Relaxed structures from a DFT study of B on Si's site at the C core of the basal 30° Shockley partial in SiC (P63mc)

They can include metastable forms and reference structures, such as a clean host or a free molecule. Learned potentials proposed many of the starting structures, and made any amorphous part.

The defect in the dipole's cell (BC448Si447, charge -1), relaxed in r2SCAN:
896
Lattice="19.1785 -20.1684 -0.681 18.2296 20.1684 0.7312 0 0 12.3107" pbc="T T T"
Si 20.809 -2.197 0.133
C 17.271 -17.957 0.191
Si 20.838 -17.333 0.195
C 20.888 -15.442 0.249
C 20.894 -5.352 0.243
Si 19.1 -4.723 0.229
C 19.048 -2.832 0.159
C 24.429 -2.799 0.186
Si 15.477 -2.175 0.175
Si 26.205 -2.137 0.197
C 15.553 -15.435 0.285
Si 19.115 -14.808 0.26
C 19.141 -12.913 0.291
C 24.502 -12.926 0.314
Si 15.585 -12.286 0.325
Si 20.926 -12.288 0.291
C 15.592 -10.403 0.325
C 20.932 -10.397 0.303
Si 17.368 -9.769 0.302
Si 22.713 -9.761 0.324
C 17.361 -7.878 0.285
C 22.705 -7.86 0.318
Si 15.581 -7.254 0.299
Si 20.916 -7.241 0.284
C 15.561 -5.373 0.271
Si 13.783 -4.743 0.308
Si 24.47 -4.695 0.279
C 13.741 -2.858 0.273
Si 10.265 -2.31 0.332
C 13.806 -12.904 0.364
C 10.258 -10.39 0.427
C 26.288 -10.403 0.384
Si 12.037 -9.772 0.376
C 12.034 -7.891 0.356
Si 10.256 -7.28 0.416
Si 26.284 -7.211 0.392
C 10.253 -5.409 0.419
C 26.279 -5.299 0.359
Si 28.071 -9.77 0.451
C 28.066 -7.856 0.477
Si 8.486 -4.78 0.494
Si 29.894 -4.7 0.544
C 8.495 -2.902 0.534
C 31.673 -5.351 0.597
C 29.939 -2.802 0.604
Si 5.004 -2.221 0.649
Si 8.69 0.249 0.588
C 3.223 -2.844 0.665
Si 31.753 -2.193 0.69
C 5.079 -0.327 0.746
C 31.88 -0.297 0.837
Si 3.331 0.312 0.776
Si 35.422 0.32 0.837
Si 30.141 0.344 0.91
C 3.428 2.203 0.873
Si 7.058 2.786 0.937
C 8.853 2.116 0.989
C 30.202 2.242 1.025
Si 33.74 2.845 0.961
C 7.092 4.685 0.996
Si 5.307 5.337 0.964
Si 7.114 7.859 1.04
Si 28.479 2.971 1.142
Si 10.702 5.293 1.122
Si 32.018 5.375 1.069
C 10.69 7.211 1.125
C 28.49 4.827 1.163
Si 26.709 5.42 1.241
C 26.709 7.298 1.232
Si 12.474 7.847 1.205
Si 28.488 7.906 1.172
C 12.465 9.751 1.216
Si 24.927 10.4 1.227
C 24.93 12.281 1.223
Si 12.472 12.921 1.248
C 24.996 2.253 1.316
C 12.498 4.683 1.26
C 23.181 4.753 1.323
Si 16.07 5.333 1.32
Si 21.401 5.371 1.343
C 16.051 7.238 1.282
C 21.384 7.264 1.31
Si 17.825 7.869 1.304
Si 23.153 7.896 1.285
C 17.818 9.762 1.292
C 23.15 9.776 1.266
Si 14.249 10.385 1.261
Si 19.596 10.396 1.292
C 14.253 12.289 1.282
C 19.604 12.291 1.299
Si 17.828 12.913 1.308
Si 23.16 12.909 1.269
C 17.854 14.804 1.339
C 23.176 14.792 1.3
Si 16.082 15.437 1.339
Si 21.413 15.431 1.336
Si 25.067 0.352 1.437
C 14.337 2.188 1.423
C 19.702 2.216 1.428
Si 12.528 2.781 1.351
Si 17.908 2.83 1.421
Si 23.219 2.864 1.372
C 17.863 4.722 1.358
C 16.133 17.333 1.4
Si 17.924 17.963 1.417
C 23.338 -0.297 1.527
Si 19.787 0.32 1.529
C 18.004 19.859 1.495
C 18.04 -0.319 1.563
Si 14.454 0.295 1.554
C 19.933 -17.959 1.72
Si 18.168 -17.329 1.739
C 16.384 -2.835 1.723
C 21.726 -2.821 1.696
Si 18.138 -2.202 1.682
Si 23.495 -2.18 1.689
C 12.663 -0.351 1.692
C 18.216 -15.439 1.793
Si 16.447 -14.805 1.824
Si 21.795 -14.815 1.797
C 21.819 -12.916 1.828
Si 18.252 -12.288 1.834
C 18.259 -10.401 1.84
Si 20.038 -9.765 1.838
C 14.695 -7.879 1.847
C 20.029 -7.87 1.825
Si 18.245 -7.247 1.816
C 18.221 -5.361 1.78
C 23.579 -5.333 1.82
Si 16.435 -4.726 1.788
Si 21.777 -4.715 1.776
C 27.205 -2.721 1.817
Si 12.833 -2.227 1.802
C 16.471 -12.913 1.855
Si 12.924 -12.273 1.914
Si 23.607 -12.293 1.851
C 12.928 -10.397 1.906
C 23.609 -10.396 1.869
Si 14.703 -9.768 1.867
Si 25.394 -9.76 1.914
C 25.386 -7.847 1.92
Si 12.914 -7.261 1.882
Si 23.595 -7.229 1.861
C 12.895 -5.377 1.866
Si 11.117 -4.753 1.942
Si 27.189 -4.655 1.904
Si 9.365 -9.772 1.974
C 9.364 -7.897 1.961
Si 7.592 -7.274 2.021
Si 28.965 -7.225 2.034
C 7.601 -5.399 2.043
C 11.07 -2.83 1.95
C 28.975 -5.318 2.051
Si 5.842 -4.748 2.104
Si 7.673 -2.256 2.114
Si 29.05 -2.16 2.144
Si 32.581 -4.724 2.16
C 5.88 -2.855 2.162
C 32.632 -2.826 2.228
Si 2.351 -2.209 2.215
C 7.833 -0.365 2.192
Si 34.432 -2.202 2.266
C 2.422 -0.313 2.292
Si 0.67 0.318 2.315
Si 6.034 0.287 2.275
Si 27.632 0.549 2.348
C 34.522 -0.306 2.365
Si 32.763 0.329 2.402
C 6.128 2.175 2.444
Si 4.348 2.819 2.429
C 29.273 -0.293 2.455
C 32.845 2.219 2.496
C 4.396 4.713 2.487
Si 9.788 2.725 2.619
Si 31.092 2.861 2.566
C 9.792 4.646 2.626
C 31.125 4.75 2.614
Si 8.005 5.308 2.559
C 8.008 7.222 2.585
C 27.618 2.368 2.705
Si 29.37 5.419 2.694
C 29.377 7.296 2.703
Si 9.794 7.847 2.653
C 9.787 9.755 2.68
Si 11.57 10.39 2.746
Si 25.849 2.917 2.825
C 25.827 4.791 2.798
Si 13.396 5.324 2.799
Si 24.052 5.396 2.845
C 13.375 7.229 2.761
C 24.043 7.282 2.821
Si 15.155 7.859 2.809
Si 20.491 7.882 2.846
Si 25.817 7.904 2.777
C 15.144 9.756 2.806
C 20.486 9.769 2.83
C 25.816 9.778 2.758
Si 16.925 10.391 2.829
Si 22.262 10.402 2.809
C 11.569 12.299 2.772
C 16.932 12.29 2.842
C 22.269 12.291 2.811
Si 15.153 12.913 2.831
Si 20.496 12.914 2.839
C 11.608 2.137 2.897
C 22.353 2.23 2.93
Si 15.233 2.816 2.945
C 15.19 4.71 2.867
C 20.525 4.735 2.894
Si 18.74 5.356 2.889
C 18.72 7.253 2.85
C 15.179 14.806 2.862
C 20.518 14.801 2.87
Si 18.751 15.435 2.888
C 18.797 17.329 2.945
C 26.051 -0.247 2.99
Si 22.436 0.335 3.045
C 17.035 2.205 2.975
Si 20.57 2.845 2.952
C 15.397 -0.332 3.121
C 20.689 -0.31 3.091
Si 17.14 0.309 3.083
C 19.043 -2.831 3.238
Si 20.805 -2.196 3.213
C 17.271 -17.957 3.268
Si 20.839 -17.333 3.271
C 20.889 -15.442 3.326
Si 19.115 -14.809 3.337
C 15.563 -5.372 3.345
C 20.892 -5.352 3.322
Si 19.098 -4.723 3.308
C 13.742 -2.865 3.331
C 24.445 -2.786 3.262
Si 15.489 -2.215 3.253
Si 26.232 -2.117 3.281
Si 11.798 0.254 3.288
C 15.553 -15.434 3.362
C 13.807 -12.903 3.442
C 19.141 -12.913 3.368
C 24.5 -12.923 3.392
Si 15.585 -12.286 3.401
Si 20.926 -12.288 3.369
C 15.593 -10.403 3.4
C 20.931 -10.397 3.38
Si 17.369 -9.769 3.379
Si 22.713 -9.762 3.402
C 12.034 -7.891 3.433
C 17.361 -7.877 3.361
C 22.704 -7.861 3.396
Si 15.582 -7.254 3.375
Si 20.915 -7.241 3.362
C 26.281 -5.299 3.435
Si 13.783 -4.752 3.383
Si 24.476 -4.688 3.356
C 10.257 -10.389 3.505
C 26.288 -10.403 3.462
Si 12.037 -9.772 3.452
Si 28.071 -9.769 3.529
Si 10.255 -7.284 3.485
Si 26.284 -7.211 3.469
C 10.249 -5.415 3.491
C 28.066 -7.856 3.554
Si 8.48 -4.788 3.584
Si 29.893 -4.701 3.626
C 8.476 -2.916 3.645
Si 10.233 -2.314 3.595
C 31.672 -5.352 3.675
C 3.223 -2.844 3.737
C 29.935 -2.804 3.694
Si 5.004 -2.221 3.718
Si 31.748 -2.188 3.775
C 5.086 -0.326 3.79
Si 3.333 0.312 3.833
Si 8.599 0.263 3.84
C 31.86 -0.294 3.933
Si 35.425 0.321 3.915
C 3.43 2.202 3.947
Si 30.101 0.352 4.005
Si 7.041 2.802 4.023
Si 33.74 2.846 4.038
Si 5.302 5.343 4.043
C 8.814 2.139 4.085
C 30.204 2.24 4.109
C 7.083 4.696 4.075
Si 32.019 5.375 4.147
Si 7.112 7.86 4.118
C 10.221 -0.506 4.159
Si 28.473 2.928 4.229
C 28.486 4.803 4.245
Si 10.703 5.295 4.197
C 10.691 7.212 4.201
C 12.503 4.688 4.33
Si 26.711 5.415 4.319
C 26.71 7.295 4.309
Si 12.474 7.849 4.284
Si 28.487 7.908 4.25
C 12.465 9.752 4.294
C 23.15 9.777 4.343
Si 14.249 10.385 4.339
Si 24.927 10.401 4.304
C 24.931 12.282 4.299
Si 12.472 12.92 4.326
Si 23.16 12.91 4.345
C 24.995 2.262 4.39
Si 12.539 2.792 4.426
Si 23.219 2.865 4.447
C 17.862 4.723 4.437
C 23.18 4.754 4.4
Si 16.072 5.342 4.406
Si 21.4 5.371 4.42
C 16.051 7.242 4.362
C 21.383 7.264 4.387
Si 17.826 7.871 4.382
Si 23.152 7.896 4.362
C 17.818 9.763 4.37
Si 19.596 10.397 4.37
C 14.253 12.289 4.36
C 19.604 12.291 4.377
Si 17.828 12.913 4.386
C 17.854 14.804 4.417
C 23.176 14.793 4.373
Si 16.082 15.436 4.416
Si 21.413 15.431 4.412
Si 25.106 0.37 4.498
C 14.356 2.191 4.495
C 19.7 2.215 4.508
Si 17.908 2.831 4.506
C 16.134 17.333 4.477
Si 17.925 17.963 4.495
C 23.356 -0.288 4.587
Si 19.786 0.32 4.615
C 18.005 19.859 4.574
C 12.846 -0.366 4.75
C 18.033 -0.317 4.657
Si 14.536 0.297 4.663
C 19.935 -17.96 4.797
Si 18.169 -17.33 4.816
C 16.378 -2.838 4.812
C 21.728 -2.818 4.771
Si 18.136 -2.204 4.765
Si 23.499 -2.173 4.762
C 18.216 -15.44 4.871
Si 16.447 -14.805 4.902
Si 21.791 -14.811 4.876
C 16.471 -12.912 4.932
C 21.817 -12.913 4.906
Si 18.252 -12.288 4.912
Si 23.607 -12.293 4.929
C 18.259 -10.4 4.918
C 23.609 -10.395 4.947
Si 14.708 -9.773 4.945
Si 20.037 -9.765 4.916
C 14.706 -7.891 4.925
C 20.028 -7.87 4.903
Si 18.244 -7.247 4.895
Si 23.596 -7.229 4.937
C 12.928 -5.417 4.944
C 18.219 -5.361 4.859
C 23.58 -5.333 4.894
Si 16.432 -4.73 4.872
Si 21.779 -4.713 4.853
C 27.196 -2.731 4.898
Si 12.876 -2.258 4.88
Si 12.924 -12.272 4.991
C 12.929 -10.396 4.984
Si 25.394 -9.76 4.992
C 9.366 -7.89 5.04
C 25.387 -7.847 4.998
Si 12.931 -7.282 4.961
Si 11.156 -4.835 5.017
Si 27.187 -4.658 4.983
C 11.168 -3.007 5.019
Si 9.366 -9.769 5.053
Si 7.59 -7.276 5.101
Si 28.965 -7.227 5.112
C 7.592 -5.405 5.125
C 28.972 -5.322 5.13
Si 5.832 -4.755 5.183
Si 32.583 -4.725 5.237
C 5.846 -2.869 5.242
Si 7.606 -2.25 5.198
Si 29.02 -2.148 5.223
C 32.637 -2.829 5.303
Si 2.358 -2.209 5.293
Si 34.435 -2.202 5.343
C 7.617 -0.357 5.294
C 2.441 -0.313 5.369
C 34.528 -0.307 5.44
Si 0.678 0.317 5.393
Si 5.933 0.304 5.368
C 29.16 -0.263 5.516
Si 32.774 0.33 5.471
C 6.103 2.189 5.524
Si 4.337 2.832 5.509
C 32.849 2.22 5.573
Si 31.096 2.863 5.64
C 4.389 4.721 5.566
Si 8.006 5.309 5.636
Si 9.806 2.738 5.688
C 9.798 4.653 5.703
C 31.127 4.752 5.691
C 8.008 7.222 5.663
Si 9.795 7.847 5.731
C 27.589 2.372 5.778
Si 29.371 5.421 5.763
C 13.374 7.227 5.839
C 29.378 7.297 5.778
C 9.787 9.755 5.758
C 25.817 9.78 5.836
Si 11.57 10.39 5.824
C 10.247 -0.514 5.897
Si 25.834 2.928 5.9
C 15.188 4.71 5.949
C 25.821 4.798 5.878
Si 13.393 5.321 5.882
Si 24.049 5.4 5.923
C 18.721 7.253 5.928
C 24.042 7.284 5.899
Si 15.154 7.859 5.89
Si 20.492 7.882 5.924
Si 25.817 7.905 5.854
C 15.144 9.756 5.885
C 20.486 9.77 5.907
Si 16.925 10.39 5.907
Si 22.263 10.402 5.887
C 11.569 12.299 5.85
C 16.932 12.289 5.92
C 22.27 12.292 5.888
Si 15.153 12.912 5.908
Si 20.497 12.914 5.917
C 15.18 14.805 5.94
C 20.52 14.802 5.947
C 25.944 -0.284 6.046
C 11.639 2.154 5.956
C 22.356 2.23 6.008
Si 15.229 2.815 6.038
Si 20.571 2.845 6.031
C 20.526 4.735 5.971
Si 18.741 5.356 5.969
Si 18.752 15.435 5.965
C 18.8 17.331 6.023
Si 22.447 0.335 6.116
Si 27.587 0.553 6.141
C 17.032 2.206 6.059
C 20.697 -0.309 6.17
Si 11.874 0.264 6.206
Si 17.135 0.31 6.195
C 17.271 -17.957 6.347
C 19.045 -2.829 6.317
C 24.428 -2.799 6.341
Si 20.808 -2.196 6.291
C 15.388 -0.326 6.257
Si 20.838 -17.333 6.35
C 15.553 -15.435 6.441
C 20.888 -15.442 6.404
Si 19.115 -14.808 6.415
C 19.141 -12.913 6.446
Si 20.926 -12.288 6.447
C 17.361 -7.877 6.44
Si 20.915 -7.24 6.44
C 15.562 -5.37 6.43
C 20.893 -5.351 6.399
Si 19.099 -4.722 6.387
Si 24.47 -4.695 6.434
C 13.74 -2.861 6.43
Si 15.488 -2.21 6.355
Si 26.204 -2.137 6.352
C 13.806 -12.903 6.52
C 24.502 -12.926 6.47
Si 15.585 -12.286 6.48
C 15.592 -10.403 6.481
C 20.931 -10.397 6.458
C 26.288 -10.403 6.54
Si 12.037 -9.772 6.531
Si 17.368 -9.768 6.458
Si 22.713 -9.761 6.479
C 12.034 -7.891 6.512
C 22.704 -7.86 6.473
Si 15.582 -7.253 6.455
Si 26.284 -7.211 6.548
C 26.279 -5.299 6.514
Si 13.781 -4.75 6.467
Si 10.255 -2.315 6.492
C 10.258 -10.39 6.583
Si 28.071 -9.77 6.607
C 28.066 -7.856 6.633
Si 10.255 -7.283 6.573
C 10.251 -5.413 6.576
Si 8.482 -4.782 6.651
Si 29.894 -4.7 6.699
C 8.489 -2.906 6.689
Si 8.674 0.248 6.745
C 31.673 -5.351 6.752
C 3.222 -2.844 6.821
C 29.939 -2.802 6.759
Si 5.003 -2.221 6.806
Si 31.753 -2.193 6.845
C 5.077 -0.327 6.904
Si 3.33 0.312 6.933
C 31.88 -0.297 6.992
Si 35.423 0.32 6.993
C 3.427 2.203 7.029
Si 30.141 0.344 7.066
C 8.85 2.115 7.144
Si 7.056 2.786 7.093
Si 33.74 2.845 7.116
Si 5.306 5.338 7.12
C 30.202 2.242 7.181
C 7.092 4.685 7.152
Si 32.018 5.375 7.225
Si 7.114 7.859 7.197
Si 28.479 2.971 7.297
C 28.49 4.827 7.319
Si 10.702 5.293 7.279
C 10.69 7.211 7.279
Si 28.488 7.906 7.328
C 12.498 4.683 7.414
Si 26.709 5.42 7.396
C 16.051 7.24 7.441
C 26.708 7.298 7.387
Si 12.474 7.848 7.363
Si 23.153 7.896 7.44
C 12.465 9.752 7.372
C 17.818 9.763 7.448
C 23.15 9.776 7.421
Si 14.249 10.386 7.418
Si 19.596 10.397 7.448
Si 24.927 10.4 7.383
C 14.253 12.289 7.437
C 24.93 12.281 7.379
Si 12.472 12.921 7.404
Si 23.16 12.909 7.425
C 24.996 2.253 7.471
Si 12.528 2.78 7.514
Si 23.219 2.864 7.528
C 17.863 4.724 7.515
C 23.181 4.753 7.478
Si 16.072 5.336 7.49
Si 21.401 5.371 7.499
C 21.384 7.264 7.465
Si 17.826 7.87 7.461
C 19.604 12.291 7.455
Si 17.828 12.913 7.464
C 17.854 14.804 7.495
C 23.176 14.792 7.456
Si 16.082 15.437 7.494
Si 21.413 15.431 7.492
Si 25.067 0.353 7.592
C 14.338 2.187 7.58
C 19.701 2.216 7.585
Si 17.908 2.831 7.589
C 16.133 17.333 7.555
Si 17.924 17.963 7.572
C 18.037 -0.316 7.745
C 23.338 -0.297 7.682
Si 19.787 0.321 7.698
C 18.004 19.859 7.65
Si 18.137 -2.201 7.847
Si 23.495 -2.18 7.845
C 12.662 -0.352 7.847
Si 14.452 0.295 7.804
C 19.933 -17.959 7.875
Si 18.168 -17.329 7.894
C 18.216 -15.439 7.949
C 18.22 -5.359 7.937
Si 21.777 -4.715 7.932
C 16.382 -2.83 7.899
C 21.726 -2.821 7.851
Si 16.447 -14.805 7.979
Si 21.795 -14.815 7.953
C 16.471 -12.913 8.01
C 21.819 -12.916 7.984
Si 18.252 -12.288 7.99
Si 23.607 -12.294 8.006
C 18.259 -10.401 7.995
C 23.609 -10.396 8.024
Si 14.703 -9.768 8.022
Si 20.037 -9.765 7.994
C 14.695 -7.879 8.003
C 20.028 -7.869 7.98
Si 12.914 -7.261 8.039
Si 18.244 -7.246 7.973
Si 23.595 -7.229 8.017
C 12.895 -5.377 8.023
C 23.579 -5.333 7.975
Si 16.434 -4.723 7.954
C 27.205 -2.721 7.972
Si 12.832 -2.228 7.965
Si 12.924 -12.273 8.069
C 12.928 -10.397 8.062
Si 9.365 -9.772 8.13
Si 25.394 -9.76 8.069
C 9.364 -7.897 8.118
C 25.386 -7.847 8.076
Si 11.117 -4.753 8.098
Si 27.189 -4.654 8.059
C 11.069 -2.832 8.104
Si 7.592 -7.274 8.178
Si 28.965 -7.225 8.19
C 7.601 -5.399 8.201
C 28.975 -5.318 8.207
Si 5.842 -4.748 8.261
Si 32.581 -4.724 8.315
C 5.88 -2.855 8.319
Si 7.673 -2.257 8.273
Si 29.05 -2.16 8.3
C 32.632 -2.826 8.383
Si 2.351 -2.209 8.371
Si 34.432 -2.202 8.422
C 7.835 -0.366 8.351
C 2.423 -0.314 8.449
Si 6.035 0.287 8.433
C 34.522 -0.306 8.521
Si 0.67 0.318 8.471
Si 27.632 0.549 8.503
C 29.273 -0.293 8.61
Si 32.762 0.329 8.557
C 6.129 2.175 8.6
Si 4.349 2.819 8.585
C 4.396 4.713 8.643
C 32.845 2.219 8.651
Si 31.092 2.861 8.721
Si 8.007 5.307 8.715
C 8.009 7.221 8.74
Si 9.796 2.721 8.777
C 9.794 4.644 8.781
C 31.125 4.75 8.77
Si 29.37 5.419 8.85
Si 9.796 7.845 8.809
C 9.787 9.754 8.836
C 27.619 2.368 8.861
C 13.376 7.226 8.916
C 29.377 7.296 8.859
Si 25.817 7.904 8.933
C 25.816 9.778 8.914
Si 11.57 10.389 8.902
C 11.569 12.299 8.928
C 11.611 2.134 9.05
Si 25.849 2.917 8.98
C 15.187 4.697 9.028
C 20.526 4.736 9.049
C 25.827 4.791 8.953
Si 13.399 5.318 8.959
Si 18.741 5.356 9.047
Si 24.052 5.396 9
C 18.721 7.253 9.006
C 24.043 7.282 8.976
Si 15.154 7.859 8.967
Si 20.492 7.882 9.002
C 15.144 9.756 8.962
C 20.486 9.77 8.985
Si 16.925 10.39 8.985
Si 22.262 10.402 8.965
C 16.932 12.289 8.998
C 22.269 12.291 8.966
Si 15.153 12.913 8.986
Si 20.496 12.914 8.994
C 15.179 14.806 9.017
C 20.518 14.801 9.025
Si 18.751 15.435 9.043
C 26.052 -0.247 9.145
C 17.034 2.206 9.134
C 22.353 2.23 9.086
Si 15.222 2.785 9.135
Si 20.57 2.845 9.109
C 18.797 17.329 9.101
C 20.693 -0.31 9.25
Si 22.437 0.335 9.202
Si 17.096 0.309 9.272
C 17.271 -17.957 9.424
Si 20.839 -17.333 9.426
C 19.046 -2.832 9.396
C 24.446 -2.786 9.417
Si 15.474 -2.174 9.434
Si 20.806 -2.196 9.37
Si 26.233 -2.117 9.436
C 15.337 -0.293 9.388
C 15.553 -15.434 9.518
C 20.889 -15.442 9.482
Si 19.115 -14.809 9.492
C 19.141 -12.913 9.524
C 24.5 -12.924 9.547
Si 20.926 -12.289 9.524
C 20.931 -10.397 9.535
Si 17.368 -9.769 9.535
C 17.361 -7.878 9.516
Si 15.582 -7.254 9.532
Si 20.915 -7.241 9.518
C 15.561 -5.374 9.503
C 20.893 -5.352 9.477
Si 13.783 -4.746 9.541
Si 19.099 -4.723 9.465
Si 24.476 -4.689 9.511
C 13.741 -2.864 9.488
Si 11.844 0.257 9.468
C 13.807 -12.904 9.597
Si 15.585 -12.286 9.556
C 15.592 -10.403 9.555
C 26.288 -10.403 9.618
Si 12.037 -9.772 9.607
Si 22.713 -9.762 9.557
C 12.034 -7.891 9.589
C 22.704 -7.862 9.551
Si 10.256 -7.282 9.642
Si 26.284 -7.211 9.624
C 10.252 -5.412 9.648
C 26.281 -5.299 9.59
C 10.257 -10.389 9.661
Si 28.071 -9.77 9.684
C 28.066 -7.856 9.71
Si 8.483 -4.786 9.74
C 31.672 -5.352 9.83
Si 29.893 -4.701 9.782
C 8.483 -2.913 9.801
C 29.935 -2.804 9.849
Si 10.244 -2.309 9.753
C 3.224 -2.844 9.892
Si 5.005 -2.221 9.875
Si 31.748 -2.188 9.93
C 5.089 -0.326 9.948
Si 3.335 0.312 9.99
Si 8.619 0.263 9.996
C 31.86 -0.294 10.088
Si 35.424 0.321 10.071
C 3.431 2.202 10.103
Si 30.101 0.352 10.161
C 8.819 2.139 10.241
Si 7.046 2.8 10.178
Si 33.74 2.846 10.194
C 7.085 4.694 10.231
Si 5.304 5.342 10.198
C 10.248 -0.502 10.316
C 30.204 2.24 10.265
Si 32.019 5.375 10.302
Si 7.113 7.859 10.274
Si 28.473 2.927 10.384
C 28.486 4.803 10.4
Si 10.71 5.286 10.353
C 10.693 7.207 10.356
Si 12.475 7.846 10.439
Si 28.487 7.908 10.406
C 12.465 9.751 10.449
C 24.996 2.262 10.545
C 12.509 4.674 10.485
Si 26.711 5.415 10.474
C 16.051 7.239 10.517
C 21.384 7.265 10.543
C 26.71 7.295 10.465
Si 17.825 7.87 10.538
Si 23.153 7.896 10.517
C 17.818 9.762 10.526
C 23.15 9.777 10.498
Si 14.249 10.385 10.495
Si 19.596 10.396 10.526
Si 24.927 10.401 10.46
C 14.253 12.289 10.515
C 19.604 12.291 10.533
C 24.931 12.283 10.455
Si 12.472 12.92 10.481
Si 17.828 12.913 10.542
Si 23.161 12.91 10.501
C 23.177 14.793 10.529
Si 12.572 2.762 10.583
Si 23.22 2.865 10.602
C 17.863 4.723 10.593
C 23.181 4.754 10.555
Si 16.069 5.334 10.562
Si 21.401 5.371 10.575
C 17.854 14.804 10.573
Si 16.082 15.436 10.572
Si 21.413 15.431 10.567
C 16.134 17.332 10.633
Si 17.924 17.963 10.65
C 23.359 -0.288 10.742
Si 25.108 0.37 10.653
C 14.358 2.083 10.653
C 19.7 2.215 10.663
Si 17.905 2.829 10.662
C 18.005 19.858 10.729
C 18.034 -0.32 10.811
B 14.51 0.274 10.806
Si 19.782 0.319 10.77
C 21.731 -2.819 10.926
Si 18.132 -2.203 10.92
Si 23.5 -2.173 10.917
C 12.963 -0.307 10.896
C 19.935 -17.96 10.952
Si 18.169 -17.33 10.972
C 18.217 -15.44 11.026
Si 21.792 -14.811 11.031
Si 18.243 -7.247 11.05
C 18.219 -5.361 11.014
C 23.581 -5.334 11.049
Si 16.431 -4.725 11.027
Si 21.78 -4.714 11.008
C 16.378 -2.839 10.966
Si 12.898 -2.21 11.031
Si 16.447 -14.805 11.057
C 16.471 -12.912 11.088
C 21.818 -12.913 11.062
Si 12.924 -12.273 11.146
Si 18.252 -12.288 11.068
Si 23.607 -12.294 11.084
C 12.929 -10.396 11.139
C 18.259 -10.401 11.073
C 23.61 -10.396 11.103
Si 14.707 -9.774 11.1
Si 20.037 -9.765 11.072
Si 25.394 -9.76 11.147
C 14.706 -7.893 11.08
C 20.028 -7.87 11.058
Si 12.932 -7.281 11.116
Si 23.596 -7.229 11.093
C 12.931 -5.417 11.099
Si 27.187 -4.658 11.138
C 27.196 -2.731 11.053
Si 9.367 -9.768 11.208
C 9.366 -7.889 11.195
C 25.387 -7.847 11.153
Si 11.164 -4.824 11.172
C 11.184 -2.996 11.173
Si 7.591 -7.275 11.256
Si 28.965 -7.227 11.267
C 7.593 -5.403 11.28
C 28.972 -5.322 11.285
Si 5.833 -4.754 11.338
Si 32.583 -4.725 11.392
C 5.85 -2.868 11.398
Si 2.358 -2.209 11.448
Si 7.612 -2.248 11.353
Si 29.021 -2.148 11.379
C 7.631 -0.356 11.449
C 32.637 -2.829 11.459
Si 34.434 -2.202 11.498
C 2.441 -0.313 11.524
Si 0.678 0.317 11.548
Si 5.943 0.303 11.523
C 34.528 -0.307 11.595
Si 32.774 0.33 11.626
C 29.161 -0.263 11.671
C 6.106 2.188 11.68
C 32.849 2.22 11.728
Si 4.339 2.831 11.665
C 4.39 4.72 11.721
Si 9.815 2.737 11.843
Si 31.096 2.863 11.796
C 31.127 4.751 11.847
Si 8.008 5.308 11.791
C 8.009 7.222 11.818
C 27.59 2.372 11.934
C 9.8 4.652 11.858
Si 29.371 5.421 11.919
C 29.378 7.297 11.933
Si 9.796 7.845 11.885
C 9.787 9.754 11.912
C 10.275 -0.509 12.049
C 25.821 4.798 12.033
Si 13.397 5.312 12.033
C 13.374 7.223 11.995
Si 15.153 7.857 12.043
Si 25.817 7.905 12.009
C 15.144 9.755 12.04
C 25.817 9.78 11.991
Si 11.57 10.389 11.979
Si 22.262 10.402 12.042
C 11.569 12.299 12.005
C 22.27 12.292 12.044
C 11.64 2.157 12.112
Si 25.835 2.928 12.055
C 15.185 4.69 12.098
C 20.527 4.735 12.126
Si 18.741 5.356 12.122
Si 24.049 5.4 12.078
C 18.721 7.253 12.083
C 24.042 7.284 12.054
Si 20.492 7.882 12.079
C 20.486 9.77 12.063
Si 16.925 10.39 12.062
C 16.932 12.289 12.075
Si 15.153 12.912 12.064
Si 20.497 12.914 12.072
C 15.179 14.805 12.095
C 20.52 14.802 12.103
Si 18.752 15.435 12.121
C 25.945 -0.284 12.202
C 17.032 2.204 12.211
C 22.357 2.23 12.163
Si 15.216 2.771 12.157
Si 20.572 2.845 12.185
C 18.8 17.331 12.178
C 15.336 -0.297 12.307
C 20.701 -0.31 12.32
Si 11.918 0.268 12.331
Si 17.092 0.308 12.317
Si 22.449 0.335 12.269
Si 27.587 0.553 12.297
